Relaxed structures from a DFT study of an adlayer of NH2 on Ru(10-15)

They can include metastable forms and reference structures, such as a clean host or a free molecule. Learned potentials proposed many of the starting structures, and made any amorphous part.

A slab (H48N24Ru80), relaxed in rev-vdW-DF2 with the first 40 atoms held:
152
Lattice="12.5651 0 0 -1.1695 10.7792 0 0 0 22.5" pbc="T T F"
Ru 6.883 0.747 6
Ru 6.591 3.442 6
Ru 6.299 6.136 6
Ru 6.006 8.831 6
Ru 0.308 0.034 6.134
Ru 0.016 2.728 6.134
Ru -0.276 5.423 6.134
Ru -0.569 8.118 6.134
Ru 4.544 1.856 6.804
Ru 4.252 4.551 6.804
Ru 3.96 7.246 6.804
Ru 3.667 9.941 6.804
Ru 10.535 1.143 6.937
Ru 10.242 3.838 6.937
Ru 9.95 6.533 6.937
Ru 9.657 9.227 6.937
Ru 2.498 0.271 7.607
Ru 2.205 2.966 7.607
Ru 1.913 5.661 7.607
Ru 1.621 8.355 7.607
Ru 8.196 2.252 7.741
Ru 7.903 4.947 7.741
Ru 7.611 7.642 7.741
Ru 7.318 10.337 7.741
Ru 0.159 1.381 8.411
Ru -0.134 4.075 8.411
Ru -0.426 6.77 8.411
Ru -0.718 9.465 8.411
Ru 6.149 0.667 8.544
Ru 5.857 3.362 8.544
Ru 5.564 6.057 8.544
Ru 5.272 8.752 8.544
Ru 10.385 2.49 9.214
Ru 10.092 5.185 9.214
Ru 9.8 7.88 9.214
Ru 9.508 10.574 9.214
Ru 3.81 1.777 9.348
Ru 3.518 4.471 9.348
Ru 3.225 7.166 9.348
Ru 2.933 9.861 9.348
Ru 8.309 0.885 9.978
Ru 8.024 3.584 9.997
Ru 7.738 6.288 9.993
Ru 7.434 8.97 9.99
Ru 1.779 0.188 10.102
Ru 1.488 2.874 10.098
Ru 1.2 5.573 10.102
Ru 0.91 8.269 10.102
Ru 5.964 1.966 10.795
Ru 5.677 4.699 10.811
Ru 5.401 7.371 10.827
Ru 5.11 10.082 10.823
Ru 11.925 1.3 10.96
Ru 11.632 3.992 10.954
Ru 11.339 6.68 10.974
Ru 11.052 9.375 10.959
Ru 3.958 0.369 11.695
Ru 9.554 2.435 11.665
Ru 3.643 3.058 11.668
Ru 9.295 5.061 11.671
Ru 3.365 5.753 11.701
Ru 9.008 7.798 11.676
Ru 3.088 8.453 11.685
Ru 8.709 10.48 11.652
Ru 1.459 1.482 12.307
Ru 1.18 4.159 12.28
Ru 0.888 6.872 12.291
Ru 0.589 9.576 12.287
Ru 7.197 3.495 12.471
Ru 7.644 0.783 12.627
Ru 7.04 6.143 12.664
Ru 6.743 8.848 12.659
Ru 11.339 8.058 13.243
Ru 11.047 10.749 13.234
Ru 11.646 5.375 13.251
N 9.415 0.323 13.521
Ru 11.93 2.731 13.466
N 8.86 5.707 13.545
Ru 5.453 1.906 13.62
N 3.544 2.532 13.647
Ru 4.856 7.281 13.645
N 8.554 8.418 13.558
Ru 4.558 9.988 13.645
N 9.905 2.887 13.652
Ru 5.212 4.587 13.691
N 3.299 5.232 13.697
H 9.458 6.519 13.721
N 2.943 7.923 13.657
N 2.648 10.622 13.666
H 10.078 1.054 13.762
H 9.702 3.869 13.802
H 9.112 9.226 13.837
H 2.893 1.782 13.918
H 2.623 4.488 13.91
H 2.31 7.155 13.913
H 1.994 9.869 13.922
N 1.206 0.825 14.336
N 1.047 3.533 14.31
N 0.643 6.213 14.34
N 0.327 8.912 14.339
H 8.328 10.498 14.349
H 3.746 0.536 14.426
H 9.46 2.367 14.415
H 3.465 3.232 14.395
H 8.94 5.165 14.414
H 8.606 7.798 14.37
H 2.858 8.614 14.416
N 7.207 1.398 14.518
N 7.003 4 14.544
H 3.221 5.909 14.474
N 6.57 6.739 14.591
N 6.272 9.447 14.58
H 1.854 0.173 14.775
H 1.604 2.826 14.793
H 1.328 5.624 14.816
H 0.967 8.275 14.816
H 7.806 2.154 14.857
H 0.683 4.171 15.021
H 7.508 4.769 14.989
H 0.21 6.811 15.048
H 7.152 7.468 15.016
H -0.111 9.509 15.046
H 6.883 10.152 15.003
H 0.697 1.348 15.081
N 10.213 10.436 15.073
N 10.848 5.088 15.218
N 10.591 7.769 15.188
H 7.075 0.705 15.257
H 6.743 3.342 15.281
H 6.376 6.028 15.302
H 6.068 8.74 15.291
H 10.305 6.798 15.397
H 10.192 9.457 15.41
N 11.782 2.295 15.55
H 10.719 4.104 15.46
N 4.819 1.767 15.633
N 4.623 4.466 15.701
N 4.184 7.154 15.662
N 3.898 9.851 15.656
H 11.75 0.296 15.784
H 10.85 1.991 15.858
H 4.408 2.677 15.912
H 11.504 5.43 15.931
H 11.293 7.984 15.908
H 3.736 8.052 15.918
H 3.45 10.746 15.918
H 4.124 5.325 15.983
H 12.043 3.075 16.161
H 5.603 1.623 16.282
H 4.96 7.048 16.328
H 4.676 9.744 16.319
H 5.404 4.362 16.361

A slab (H48N24Ru80), relaxed in rev-vdW-DF2 with the first 40 atoms held:
152
Lattice="12.5651 0 0 -1.1695 10.7792 0 0 0 22.5" pbc="T T F"
Ru 6.883 0.747 6
Ru 6.591 3.442 6
Ru 6.299 6.136 6
Ru 6.006 8.831 6
Ru 0.308 0.034 6.134
Ru 0.016 2.728 6.134
Ru -0.276 5.423 6.134
Ru -0.569 8.118 6.134
Ru 4.544 1.856 6.804
Ru 4.252 4.551 6.804
Ru 3.96 7.246 6.804
Ru 3.667 9.941 6.804
Ru 10.535 1.143 6.937
Ru 10.242 3.838 6.937
Ru 9.95 6.533 6.937
Ru 9.657 9.227 6.937
Ru 2.498 0.271 7.607
Ru 2.205 2.966 7.607
Ru 1.913 5.661 7.607
Ru 1.621 8.355 7.607
Ru 8.196 2.252 7.741
Ru 7.903 4.947 7.741
Ru 7.611 7.642 7.741
Ru 7.318 10.337 7.741
Ru 0.159 1.381 8.411
Ru -0.134 4.075 8.411
Ru -0.426 6.77 8.411
Ru -0.718 9.465 8.411
Ru 6.149 0.667 8.544
Ru 5.857 3.362 8.544
Ru 5.564 6.057 8.544
Ru 5.272 8.752 8.544
Ru 10.385 2.49 9.214
Ru 10.092 5.185 9.214
Ru 9.8 7.88 9.214
Ru 9.508 10.574 9.214
Ru 3.81 1.777 9.348
Ru 3.518 4.471 9.348
Ru 3.225 7.166 9.348
Ru 2.933 9.861 9.348
Ru 8.313 0.897 9.982
Ru 8.027 3.584 9.989
Ru 7.734 6.285 9.99
Ru 7.443 8.983 9.988
Ru 1.773 0.165 10.09
Ru 1.48 2.884 10.063
Ru 1.186 5.593 10.079
Ru 0.901 8.272 10.111
Ru 5.984 1.986 10.825
Ru 5.693 4.692 10.819
Ru 5.396 7.373 10.816
Ru 5.093 10.071 10.816
Ru 11.906 1.306 10.977
Ru 11.614 3.955 10.998
Ru 11.327 6.681 10.989
Ru 11.043 9.39 10.976
Ru 3.669 3.072 11.625
Ru 3.957 0.344 11.714
Ru 9.567 2.441 11.666
Ru 9.302 5.089 11.685
Ru 3.366 5.74 11.708
Ru 8.992 7.802 11.692
Ru 3.09 8.447 11.706
Ru 8.706 10.501 11.692
Ru 1.544 1.573 12.205
Ru 1.239 4.193 12.218
Ru 0.851 6.866 12.305
Ru 0.575 9.592 12.316
Ru 6.714 8.844 12.636
Ru 7.524 0.774 12.669
Ru 7.306 3.454 12.668
Ru 6.991 6.147 12.655
Ru 12.2 0.023 13.239
Ru 11.66 5.283 13.226
Ru 11.307 8.099 13.235
N 9.349 0.41 13.519
N 3.289 2.394 13.514
N 8.804 5.746 13.54
Ru 5.308 1.902 13.605
N 9.126 3.04 13.573
N 3.094 5.059 13.648
Ru 4.774 7.261 13.642
N 8.513 8.449 13.553
Ru 4.499 9.947 13.634
H 2.898 1.461 13.723
Ru 5.052 4.532 13.671
N 2.855 7.835 13.659
N 2.571 10.553 13.74
H 9.94 1.197 13.804
Ru -0.115 2.677 13.832
H 9.723 3.801 13.929
H 9.375 6.53 13.875
H 2.405 4.349 13.995
H 2.18 7.105 13.956
H 9.041 9.234 13.978
H 1.877 9.83 13.991
H 3.002 2.993 14.288
H 8.83 5.074 14.312
H 2.982 5.798 14.348
H 8.456 7.751 14.296
H 8.224 10.54 14.31
H 9.081 2.376 14.35
N 0.627 6.094 14.359
H 2.762 8.577 14.36
N 0.292 8.929 14.373
N 6.237 9.398 14.533
H 3.742 0.451 14.556
N 6.99 1.313 14.605
N 6.806 4.014 14.56
N 6.492 6.691 14.571
N 0.714 0.963 14.728
H 1.092 5.291 14.823
H 1.731 0.907 14.851
H 0.864 8.244 14.875
H 7.628 1.985 15.042
H 7.357 4.758 14.997
H 7.037 7.431 15.023
H -0.032 9.627 15.046
H 6.739 10.172 14.973
N 10.76 5.008 15.055
H 0.176 6.644 15.096
N 10.494 7.673 15.142
N 9.986 10.361 15.051
H 6.683 0.617 15.316
H 6.645 3.289 15.261
N 1.104 3.542 15.349
H 6.247 6.01 15.298
H 10.419 5.956 15.327
H 6.019 8.716 15.268
H 10.892 0.539 15.381
N 11.103 2.335 15.439
H 9.921 8.469 15.447
N 4.454 1.707 15.56
H 10.527 3.178 15.569
H 0.306 0.857 15.667
N 4.644 4.643 15.744
N 4.338 7.325 15.697
N 4.226 10.047 15.732
H 1.626 2.778 15.801
H 11.44 4.748 15.777
H 10.647 10.012 15.755
H 4.08 2.604 15.874
H 3.337 7.441 15.905
H 11.24 7.633 15.851
H 3.649 4.561 15.989
H 3.268 10.282 16.014
H 0.486 3.856 16.115
H 4.585 6.391 16.082
H 4.425 9.102 16.104
H 5.123 1.386 16.266
H 11.636 2.273 16.323
H 5.143 3.97 16.331

A slab (H48N24Ru80), relaxed in rev-vdW-DF2 with the first 40 atoms held:
152
Lattice="12.5651 0 0 -1.1695 10.7792 0 0 0 22.5" pbc="T T F"
Ru 6.883 0.747 6
Ru 6.591 3.442 6
Ru 6.299 6.136 6
Ru 6.006 8.831 6
Ru 0.308 0.034 6.134
Ru 0.016 2.728 6.134
Ru -0.276 5.423 6.134
Ru -0.569 8.118 6.134
Ru 4.544 1.856 6.804
Ru 4.252 4.551 6.804
Ru 3.96 7.246 6.804
Ru 3.667 9.941 6.804
Ru 10.535 1.143 6.937
Ru 10.242 3.838 6.937
Ru 9.95 6.533 6.937
Ru 9.657 9.227 6.937
Ru 2.498 0.271 7.607
Ru 2.205 2.966 7.607
Ru 1.913 5.661 7.607
Ru 1.621 8.355 7.607
Ru 8.196 2.252 7.741
Ru 7.903 4.947 7.741
Ru 7.611 7.642 7.741
Ru 7.318 10.337 7.741
Ru 0.159 1.381 8.411
Ru -0.134 4.075 8.411
Ru -0.426 6.77 8.411
Ru -0.718 9.465 8.411
Ru 6.149 0.667 8.544
Ru 5.857 3.362 8.544
Ru 5.564 6.057 8.544
Ru 5.272 8.752 8.544
Ru 10.385 2.49 9.214
Ru 10.092 5.185 9.214
Ru 9.8 7.88 9.214
Ru 9.508 10.574 9.214
Ru 3.81 1.777 9.348
Ru 3.518 4.471 9.348
Ru 3.225 7.166 9.348
Ru 2.933 9.861 9.348
Ru 8.315 0.905 10.008
Ru 8.027 3.595 10.01
Ru 7.756 6.29 9.974
Ru 7.452 8.997 9.981
Ru 1.784 0.183 10.102
Ru 1.473 2.879 10.083
Ru 1.185 5.574 10.093
Ru 0.91 8.27 10.094
Ru 5.407 7.389 10.805
Ru 5.109 10.085 10.833
Ru 5.985 2.017 10.857
Ru 5.659 4.635 10.855
Ru 11.361 6.689 10.948
Ru 11.915 1.306 10.972
Ru 11.647 3.987 10.959
Ru 11.061 9.393 10.953
Ru 3.611 3.069 11.551
Ru 3.292 5.708 11.583
Ru 3.958 0.376 11.7
Ru 9.584 2.424 11.71
Ru 9.326 5.129 11.71
Ru 9.011 7.797 11.695
Ru 8.709 10.503 11.706
Ru 3.044 8.48 11.754
Ru 1.473 1.481 12.296
Ru 1.21 4.172 12.293
Ru 0.891 6.872 12.289
Ru 0.602 9.557 12.296
Ru 7.082 6.14 12.413
Ru 6.782 8.819 12.599
Ru 7.549 0.785 12.694
Ru 7.329 3.542 12.871
Ru 11.926 2.68 13.235
Ru 11.636 5.37 13.197
Ru 11.333 8.066 13.214
Ru 11.039 10.758 13.209
Ru 4.718 7.172 13.273
N 3.679 5.492 13.517
N 9.366 0.371 13.567
N 3.545 2.768 13.56
N 9.184 3.07 13.59
N 8.749 5.803 13.599
N 8.515 8.419 13.582
Ru 4.547 9.878 13.602
Ru 5.419 2.066 13.673
N 2.69 10.681 13.708
N 2.956 7.944 13.848
H 9.946 1.148 13.9
H 9.372 6.556 13.911
H 2.017 9.935 13.939
H 2.942 2.04 13.959
H 3.347 3.644 14.042
H 9.734 3.863 13.959
H 9.045 9.199 13.995
H 2.29 7.189 14.066
Ru 5.418 4.798 14.206
H 2.959 5.57 14.246
N 1.215 0.818 14.321
N 0.949 3.523 14.328
H 8.792 5.105 14.333
N 0.655 6.176 14.291
H 8.382 7.734 14.33
N 0.326 8.896 14.332
H 8.206 10.486 14.345
H 9.157 2.412 14.376
H 3.833 0.601 14.495
N 6.258 9.284 14.484
N 7.041 1.288 14.63
H 1.3 5.477 14.664
H 2.945 8.588 14.652
H 1.894 0.202 14.767
H 1.589 2.868 14.778
H 0.952 8.261 14.83
N 7.122 4.058 14.985
H -0.089 9.508 15.036
H 6.748 10.029 14.987
H 0.813 1.402 15.055
H 7.712 1.904 15.097
H 0.518 4.075 15.072
N 10.797 5.045 15.099
N 5.716 6.632 15.099
H 0.358 6.746 15.085
N 10.529 7.718 15.129
H 6.121 8.495 15.119
N 10.178 10.419 15.097
N 11.134 2.341 15.171
H 6.728 0.564 15.302
H 6.711 6.798 15.291
H 10.977 0.567 15.38
H 10.41 5.974 15.358
H 10.069 8.599 15.412
H 10.719 3.247 15.451
H 7.757 4.714 15.459
N 4.572 1.754 15.602
H 6.94 3.298 15.646
N 4.223 9.882 15.743
H 11.535 4.895 15.802
H 11.291 7.611 15.813
H 10.898 10.223 15.806
H 11.874 2.188 15.87
H 4.352 2.667 16.004
H 3.392 4.173 15.997
N 4.238 4.761 16.011
H 5.174 6.57 15.974
H 3.276 10.149 16.035
H 4.418 8.959 16.146
H 5.227 1.295 16.243
H 2.852 6.437 16.738
H 4.778 4.439 16.825
N 2.105 7.11 16.986
H 2.573 7.952 17.333
H 1.615 6.712 17.792
